Relaxed structures from a DFT study of Ru(CH2C(CH)CH2)(CO)3 adsorbed on Ru(0001)

They can include metastable forms and reference structures, such as a clean host or a free molecule. Learned potentials proposed many of the starting structures, and made any amorphous part.

A slab (C7H5O3Ru101), relaxed in rev-vdW-DF2 with the first 50 atoms held:
116
Lattice="13.5531 0 0 -6.7765 11.7373 0 0 0 25" pbc="T T F"
Ru 0 1.565 6
Ru 2.711 1.565 6
Ru 5.421 1.565 6
Ru 8.132 1.565 6
Ru 10.842 1.565 6
Ru -1.355 3.912 6
Ru 1.355 3.912 6
Ru 4.066 3.912 6
Ru 6.777 3.912 6
Ru 9.487 3.912 6
Ru -2.711 6.26 6
Ru 0 6.26 6
Ru 2.711 6.26 6
Ru 5.421 6.26 6
Ru 8.132 6.26 6
Ru -4.066 8.607 6
Ru -1.355 8.607 6
Ru 1.355 8.607 6
Ru 4.066 8.607 6
Ru 6.776 8.607 6
Ru -5.421 10.955 6
Ru -2.711 10.955 6
Ru 0 10.955 6
Ru 2.711 10.955 6
Ru 5.421 10.955 6
Ru 1.355 0.782 8.138
Ru 4.066 0.782 8.138
Ru 6.777 0.782 8.138
Ru 9.487 0.782 8.138
Ru 12.198 0.782 8.138
Ru 0 3.13 8.138
Ru 2.711 3.13 8.138
Ru 5.421 3.13 8.138
Ru 8.132 3.13 8.138
Ru 10.843 3.13 8.138
Ru -1.355 5.477 8.138
Ru 1.355 5.477 8.138
Ru 4.066 5.477 8.138
Ru 6.777 5.477 8.138
Ru 9.487 5.477 8.138
Ru -2.711 7.825 8.138
Ru 0 7.825 8.138
Ru 2.711 7.825 8.138
Ru 5.421 7.825 8.138
Ru 8.132 7.825 8.138
Ru -4.066 10.172 8.138
Ru -1.355 10.172 8.138
Ru 1.355 10.172 8.138
Ru 4.066 10.172 8.138
Ru 6.777 10.172 8.138
Ru 10.839 1.571 10.249
Ru -1.357 3.922 10.239
Ru -0.006 1.539 10.258
Ru 2.721 1.564 10.276
Ru 5.424 1.566 10.269
Ru 8.144 1.563 10.291
Ru 1.358 3.914 10.272
Ru 4.075 3.909 10.287
Ru 6.77 3.912 10.278
Ru 9.5 3.909 10.272
Ru 2.698 6.249 10.284
Ru -2.724 6.264 10.256
Ru 0.005 6.255 10.271
Ru 5.419 6.258 10.28
Ru 8.126 6.257 10.275
Ru -4.07 8.614 10.271
Ru -1.351 8.62 10.275
Ru 1.361 8.614 10.278
Ru 4.068 8.595 10.28
Ru 6.779 8.605 10.275
Ru -5.416 10.941 10.269
Ru 5.418 10.945 10.28
Ru -2.708 10.957 10.281
Ru 0.001 10.959 10.267
Ru 2.712 10.96 10.267
Ru 1.37 0.719 12.314
Ru 4.088 0.765 12.337
Ru 6.787 0.774 12.342
Ru 0.063 3.043 12.324
Ru 5.451 3.121 12.334
Ru -1.404 5.538 12.342
Ru 4.069 5.484 12.338
Ru 6.756 5.494 12.337
Ru 9.475 5.514 12.348
Ru -2.747 7.847 12.317
Ru 2.732 7.835 12.333
Ru 5.429 7.822 12.342
Ru 8.135 7.816 12.334
Ru 4.067 10.114 12.331
Ru -4.059 10.169 12.34
Ru -1.362 10.198 12.332
Ru 1.375 10.216 12.336
Ru 6.773 10.164 12.334
Ru 9.456 0.736 12.416
Ru 12.242 0.749 12.368
Ru 2.755 3.118 12.38
Ru 8.118 3.145 12.377
Ru 0.01 7.885 12.358
Ru 10.904 3.209 12.501
Ru 1.334 5.481 12.459
C 10.737 1.482 13.837
C -0.176 6.223 13.927
C 1.023 3.321 14.1
C 9.458 3.54 14.225
H 11.595 0.822 14.253
H 8.461 2.979 14.316
O 2.138 3.011 14.537
O -0.091 7.353 14.463
C 10.59 2.692 14.626
Ru -0.57 4.334 14.595
H 9.39 4.501 14.758
C 11.527 3.106 15.667
H 12.099 2.275 16.1
C 0.056 4.874 16.298
H 11.065 3.718 16.451
O 0.488 5.195 17.32

A slab (C7H5O3Ru101), relaxed in rev-vdW-DF2 with the first 50 atoms held:
116
Lattice="13.5531 0 0 -6.7765 11.7373 0 0 0 25" pbc="T T F"
Ru 0 1.565 6
Ru 2.711 1.565 6
Ru 5.421 1.565 6
Ru 8.132 1.565 6
Ru 10.842 1.565 6
Ru -1.355 3.912 6
Ru 1.355 3.912 6
Ru 4.066 3.912 6
Ru 6.777 3.912 6
Ru 9.487 3.912 6
Ru -2.711 6.26 6
Ru 0 6.26 6
Ru 2.711 6.26 6
Ru 5.421 6.26 6
Ru 8.132 6.26 6
Ru -4.066 8.607 6
Ru -1.355 8.607 6
Ru 1.355 8.607 6
Ru 4.066 8.607 6
Ru 6.776 8.607 6
Ru -5.421 10.955 6
Ru -2.711 10.955 6
Ru 0 10.955 6
Ru 2.711 10.955 6
Ru 5.421 10.955 6
Ru 1.355 0.782 8.138
Ru 4.066 0.782 8.138
Ru 6.777 0.782 8.138
Ru 9.487 0.782 8.138
Ru 12.198 0.782 8.138
Ru 0 3.13 8.138
Ru 2.711 3.13 8.138
Ru 5.421 3.13 8.138
Ru 8.132 3.13 8.138
Ru 10.843 3.13 8.138
Ru -1.355 5.477 8.138
Ru 1.355 5.477 8.138
Ru 4.066 5.477 8.138
Ru 6.777 5.477 8.138
Ru 9.487 5.477 8.138
Ru -2.711 7.825 8.138
Ru 0 7.825 8.138
Ru 2.711 7.825 8.138
Ru 5.421 7.825 8.138
Ru 8.132 7.825 8.138
Ru -4.066 10.172 8.138
Ru -1.355 10.172 8.138
Ru 1.355 10.172 8.138
Ru 4.066 10.172 8.138
Ru 6.777 10.172 8.138
Ru 5.426 1.556 10.241
Ru -1.347 8.606 10.249
Ru 6.772 8.626 10.206
Ru -0.001 1.568 10.275
Ru 2.712 1.564 10.271
Ru 8.125 1.557 10.273
Ru 10.843 1.567 10.27
Ru -1.359 3.912 10.276
Ru 1.355 3.916 10.274
Ru 4.07 3.9 10.286
Ru 6.768 3.906 10.277
Ru 9.485 3.908 10.282
Ru -2.714 6.265 10.284
Ru -0.003 6.262 10.281
Ru 2.706 6.269 10.288
Ru 5.419 6.26 10.27
Ru 8.134 6.253 10.256
Ru -4.041 8.617 10.259
Ru 1.357 8.604 10.3
Ru 4.052 8.614 10.261
Ru -5.43 10.951 10.288
Ru -2.711 10.951 10.282
Ru 0.001 10.951 10.282
Ru 2.71 10.961 10.281
Ru 5.428 10.952 10.282
Ru 1.355 0.775 12.338
Ru 4.071 0.798 12.333
Ru 6.762 0.774 12.334
Ru 9.487 0.789 12.336
Ru 12.197 0.781 12.341
Ru -0.001 3.139 12.34
Ru 2.671 3.103 12.334
Ru 10.877 3.113 12.339
Ru -1.351 5.469 12.344
Ru 1.348 5.472 12.337
Ru -0.026 7.817 12.343
Ru 8.122 7.842 12.317
Ru 5.408 7.855 12.349
Ru -1.36 10.178 12.339
Ru 1.351 10.188 12.342
Ru 4.051 10.204 12.33
Ru 5.392 3.139 12.412
Ru 8.167 3.123 12.377
Ru 4.03 5.441 12.353
Ru 9.518 5.439 12.361
Ru 2.687 7.846 12.375
Ru -4.059 10.218 12.352
Ru 6.782 10.176 12.359
Ru 6.774 5.491 12.489
Ru -2.73 7.827 12.455
C -4.094 7.583 13.877
C 5.456 4.479 13.96
C 7.909 4.414 14.221
H 7.92 3.266 14.318
C 4.894 7.763 14.339
H 4.495 4.867 14.412
Ru 6.818 7.698 14.592
C 6.619 4.957 14.674
H 8.782 4.816 14.757
O 3.798 7.751 14.841
O 9.095 7.454 15.039
C 6.554 5.934 15.769
C 6.671 8.935 16.003
H 5.592 5.949 16.296
H 7.4 5.883 16.465
O 6.542 9.751 16.812

A slab (C7H5O3Ru101), relaxed in rev-vdW-DF2 with the first 50 atoms held:
116
Lattice="13.5531 0 0 -6.7765 11.7373 0 0 0 25" pbc="T T F"
Ru 0 1.565 6
Ru 2.711 1.565 6
Ru 5.421 1.565 6
Ru 8.132 1.565 6
Ru 10.842 1.565 6
Ru -1.355 3.912 6
Ru 1.355 3.912 6
Ru 4.066 3.912 6
Ru 6.777 3.912 6
Ru 9.487 3.912 6
Ru -2.711 6.26 6
Ru 0 6.26 6
Ru 2.711 6.26 6
Ru 5.421 6.26 6
Ru 8.132 6.26 6
Ru -4.066 8.607 6
Ru -1.355 8.607 6
Ru 1.355 8.607 6
Ru 4.066 8.607 6
Ru 6.776 8.607 6
Ru -5.421 10.955 6
Ru -2.711 10.955 6
Ru 0 10.955 6
Ru 2.711 10.955 6
Ru 5.421 10.955 6
Ru 1.355 0.782 8.138
Ru 4.066 0.782 8.138
Ru 6.777 0.782 8.138
Ru 9.487 0.782 8.138
Ru 12.198 0.782 8.138
Ru 0 3.13 8.138
Ru 2.711 3.13 8.138
Ru 5.421 3.13 8.138
Ru 8.132 3.13 8.138
Ru 10.843 3.13 8.138
Ru -1.355 5.477 8.138
Ru 1.355 5.477 8.138
Ru 4.066 5.477 8.138
Ru 6.777 5.477 8.138
Ru 9.487 5.477 8.138
Ru -2.711 7.825 8.138
Ru 0 7.825 8.138
Ru 2.711 7.825 8.138
Ru 5.421 7.825 8.138
Ru 8.132 7.825 8.138
Ru -4.066 10.172 8.138
Ru -1.355 10.172 8.138
Ru 1.355 10.172 8.138
Ru 4.066 10.172 8.138
Ru 6.777 10.172 8.138
Ru -0.003 6.266 10.25
Ru 1.354 8.617 10.239
Ru 0.002 1.553 10.28
Ru 2.713 1.563 10.275
Ru 5.417 1.572 10.271
Ru 8.136 1.578 10.275
Ru 10.848 1.572 10.278
Ru -1.354 3.918 10.267
Ru 1.352 3.902 10.28
Ru 4.072 3.898 10.269
Ru 6.779 3.915 10.281
Ru 9.488 3.917 10.267
Ru 2.704 6.234 10.258
Ru -2.698 6.258 10.292
Ru 5.432 6.259 10.275
Ru 8.134 6.261 10.269
Ru -4.072 8.607 10.278
Ru -1.343 8.604 10.272
Ru 4.069 8.609 10.271
Ru 6.786 8.604 10.287
Ru 5.409 10.944 10.283
Ru -5.423 10.953 10.28
Ru -2.716 10.952 10.275
Ru -0.013 10.959 10.255
Ru 2.716 10.95 10.271
Ru 1.364 0.78 12.342
Ru 4.069 0.774 12.334
Ru 6.74 0.804 12.318
Ru 12.22 0.793 12.332
Ru 0.002 3.072 12.331
Ru 2.708 3.121 12.334
Ru 5.429 3.126 12.34
Ru 8.125 3.155 12.332
Ru 10.863 3.174 12.336
Ru 4.081 5.414 12.314
Ru 6.799 5.46 12.337
Ru 9.498 5.469 12.343
Ru 2.775 7.737 12.323
Ru 8.162 7.816 12.334
Ru -4.086 10.188 12.337
Ru -1.367 10.209 12.348
Ru 1.307 10.233 12.342
Ru 6.78 10.179 12.338
Ru 9.498 0.843 12.357
Ru -1.385 5.432 12.417
Ru 1.401 5.443 12.367
Ru -2.723 7.839 12.377
Ru 5.466 7.813 12.379
Ru 0.062 7.905 12.501
Ru 4.046 10.176 12.457
C -0.102 6.177 13.837
C 2.542 10.916 13.924
C 3.735 8.009 14.098
C -1.379 8.236 14.225
H 0.758 5.519 14.251
H -2.377 7.674 14.316
O 9.402 0.309 14.461
O 4.85 7.699 14.536
C -0.248 7.388 14.627
Ru 2.146 9.028 14.594
H -1.451 9.195 14.76
C 0.691 7.802 15.668
H 1.261 6.971 16.104
C 2.789 9.573 16.289
H 0.231 8.417 16.449
O 3.241 9.905 17.298

A slab (C7H5O3Ru101), relaxed in rev-vdW-DF2 with the first 50 atoms held:
116
Lattice="13.5531 0 0 -6.7765 11.7373 0 0 0 25" pbc="T T F"
Ru 0 1.565 6
Ru 2.711 1.565 6
Ru 5.421 1.565 6
Ru 8.132 1.565 6
Ru 10.842 1.565 6
Ru -1.355 3.912 6
Ru 1.355 3.912 6
Ru 4.066 3.912 6
Ru 6.777 3.912 6
Ru 9.487 3.912 6
Ru -2.711 6.26 6
Ru 0 6.26 6
Ru 2.711 6.26 6
Ru 5.421 6.26 6
Ru 8.132 6.26 6
Ru -4.066 8.607 6
Ru -1.355 8.607 6
Ru 1.355 8.607 6
Ru 4.066 8.607 6
Ru 6.776 8.607 6
Ru -5.421 10.955 6
Ru -2.711 10.955 6
Ru 0 10.955 6
Ru 2.711 10.955 6
Ru 5.421 10.955 6
Ru 1.355 0.782 8.138
Ru 4.066 0.782 8.138
Ru 6.777 0.782 8.138
Ru 9.487 0.782 8.138
Ru 12.198 0.782 8.138
Ru 0 3.13 8.138
Ru 2.711 3.13 8.138
Ru 5.421 3.13 8.138
Ru 8.132 3.13 8.138
Ru 10.843 3.13 8.138
Ru -1.355 5.477 8.138
Ru 1.355 5.477 8.138
Ru 4.066 5.477 8.138
Ru 6.777 5.477 8.138
Ru 9.487 5.477 8.138
Ru -2.711 7.825 8.138
Ru 0 7.825 8.138
Ru 2.711 7.825 8.138
Ru 5.421 7.825 8.138
Ru 8.132 7.825 8.138
Ru -4.066 10.172 8.138
Ru -1.355 10.172 8.138
Ru 1.355 10.172 8.138
Ru 4.066 10.172 8.138
Ru 6.777 10.172 8.138
Ru -4.067 8.602 10.246
Ru -5.442 10.942 10.245
Ru -0.019 1.578 10.255
Ru 2.723 1.573 10.261
Ru 5.423 1.566 10.278
Ru 8.127 1.566 10.281
Ru 10.836 1.567 10.274
Ru -1.35 3.913 10.295
Ru 1.348 3.914 10.277
Ru 4.066 3.92 10.28
Ru 6.775 3.915 10.28
Ru 9.484 3.909 10.282
Ru -2.713 6.261 10.277
Ru 0.004 6.258 10.268
Ru 2.711 6.256 10.278
Ru 5.419 6.256 10.275
Ru 8.126 6.266 10.286
Ru -1.359 8.611 10.265
Ru 1.359 8.612 10.277
Ru 4.067 8.605 10.274
Ru 6.777 8.608 10.287
Ru -2.704 10.958 10.262
Ru -0.003 10.954 10.276
Ru 2.705 10.951 10.279
Ru 5.423 10.952 10.283
Ru 1.377 0.819 12.329
Ru 4.063 0.802 12.347
Ru 6.773 0.796 12.339
Ru 9.484 0.778 12.338
Ru 12.149 0.772 12.33
Ru 5.424 3.13 12.343
Ru 8.123 3.121 12.345
Ru 10.82 3.135 12.337
Ru 2.748 3.158 12.324
Ru -1.352 5.466 12.326
Ru 1.363 5.492 12.34
Ru 4.067 5.48 12.345
Ru 6.771 5.478 12.343
Ru 9.476 5.451 12.335
Ru 0.048 7.812 12.322
Ru 2.716 7.821 12.341
Ru 5.428 7.827 12.341
Ru 1.368 10.171 12.338
Ru 4.055 10.164 12.345
Ru -0.019 3.138 12.387
Ru -2.667 7.765 12.39
Ru 8.139 7.814 12.365
Ru -4.112 10.203 12.352
Ru -1.359 10.166 12.389
Ru 6.719 10.162 12.373
C 0.79 1.368 14.229
C -4.186 9.352 14.262
H -4.862 8.493 14.513
C -2.775 8.991 14.473
C -1.716 9.995 14.528
Ru -5.194 11.251 14.55
O 0.286 2.395 14.626
C -2.451 7.593 14.572
H -3.235 6.923 14.94
H -1.446 7.33 14.919
H -2.032 10.984 14.878
H -0.794 9.656 15.014
C 6.959 10.539 15.591
C 2.581 0.037 16.071
O 6.095 10.118 16.233
O 3.165 0.373 17.009

A slab (C7H5O3Ru101), relaxed in rev-vdW-DF2 with the first 50 atoms held:
116
Lattice="13.5531 0 0 -6.7765 11.7373 0 0 0 25" pbc="T T F"
Ru 0 1.565 6
Ru 2.711 1.565 6
Ru 5.421 1.565 6
Ru 8.132 1.565 6
Ru 10.842 1.565 6
Ru -1.355 3.912 6
Ru 1.355 3.912 6
Ru 4.066 3.912 6
Ru 6.777 3.912 6
Ru 9.487 3.912 6
Ru -2.711 6.26 6
Ru 0 6.26 6
Ru 2.711 6.26 6
Ru 5.421 6.26 6
Ru 8.132 6.26 6
Ru -4.066 8.607 6
Ru -1.355 8.607 6
Ru 1.355 8.607 6
Ru 4.066 8.607 6
Ru 6.776 8.607 6
Ru -5.421 10.955 6
Ru -2.711 10.955 6
Ru 0 10.955 6
Ru 2.711 10.955 6
Ru 5.421 10.955 6
Ru 1.355 0.782 8.138
Ru 4.066 0.782 8.138
Ru 6.777 0.782 8.138
Ru 9.487 0.782 8.138
Ru 12.198 0.782 8.138
Ru 0 3.13 8.138
Ru 2.711 3.13 8.138
Ru 5.421 3.13 8.138
Ru 8.132 3.13 8.138
Ru 10.843 3.13 8.138
Ru -1.355 5.477 8.138
Ru 1.355 5.477 8.138
Ru 4.066 5.477 8.138
Ru 6.777 5.477 8.138
Ru 9.487 5.477 8.138
Ru -2.711 7.825 8.138
Ru 0 7.825 8.138
Ru 2.711 7.825 8.138
Ru 5.421 7.825 8.138
Ru 8.132 7.825 8.138
Ru -4.066 10.172 8.138
Ru -1.355 10.172 8.138
Ru 1.355 10.172 8.138
Ru 4.066 10.172 8.138
Ru 6.777 10.172 8.138
Ru 5.447 6.27 10.247
Ru -0.007 1.562 10.288
Ru 2.707 1.56 10.275
Ru 5.418 1.56 10.275
Ru 8.13 1.567 10.273
Ru 10.838 1.565 10.272
Ru -1.357 3.918 10.28
Ru 1.352 3.904 10.261
Ru 4.07 3.901 10.256
Ru 6.776 3.916 10.276
Ru 9.485 3.913 10.274
Ru -2.711 6.253 10.287
Ru -0.011 6.268 10.283
Ru 2.705 6.285 10.252
Ru 8.13 6.254 10.27
Ru -4.064 8.604 10.281
Ru -1.362 8.613 10.282
Ru 1.361 8.61 10.255
Ru 4.063 8.6 10.283
Ru 6.774 8.598 10.276
Ru -5.422 10.954 10.276
Ru -2.72 10.959 10.278
Ru -0.005 10.957 10.263
Ru 2.701 10.959 10.278
Ru 5.431 10.961 10.264
Ru 1.356 0.78 12.34
Ru 4.063 0.791 12.339
Ru 6.785 0.776 12.34
Ru 9.467 0.791 12.338
Ru 12.192 0.777 12.332
Ru -0.012 3.095 12.329
Ru 5.418 3.09 12.335
Ru 8.127 3.139 12.341
Ru 10.835 3.12 12.34
Ru 4.035 5.434 12.308
Ru 9.466 5.471 12.343
Ru -2.718 7.828 12.335
Ru 8.153 7.843 12.339
Ru -4.071 10.161 12.341
Ru -1.403 10.205 12.332
Ru 6.797 10.17 12.334
Ru 2.731 3.142 12.352
Ru 1.343 5.419 12.371
Ru 6.796 5.449 12.438
Ru -1.389 5.486 12.36
Ru -0.04 7.82 12.364
Ru 5.441 7.848 12.428
Ru 1.324 10.247 12.405
Ru 4.088 10.203 12.371
Ru 2.719 7.811 12.483
C 5.38 6.165 13.728
C 1.331 8.788 13.844
C 3.755 8.974 14.231
H 0.345 8.373 14.276
H 3.718 10.128 14.282
C 0.877 5.479 14.414
Ru 2.799 5.69 14.584
C 2.476 8.389 14.648
H 4.621 8.616 14.801
O 5.016 6.177 14.921
O -0.187 5.421 14.96
C 2.411 7.442 15.761
C 2.791 4.449 15.997
H 1.431 7.376 16.247
H 3.227 7.544 16.486
O 2.753 3.638 16.821
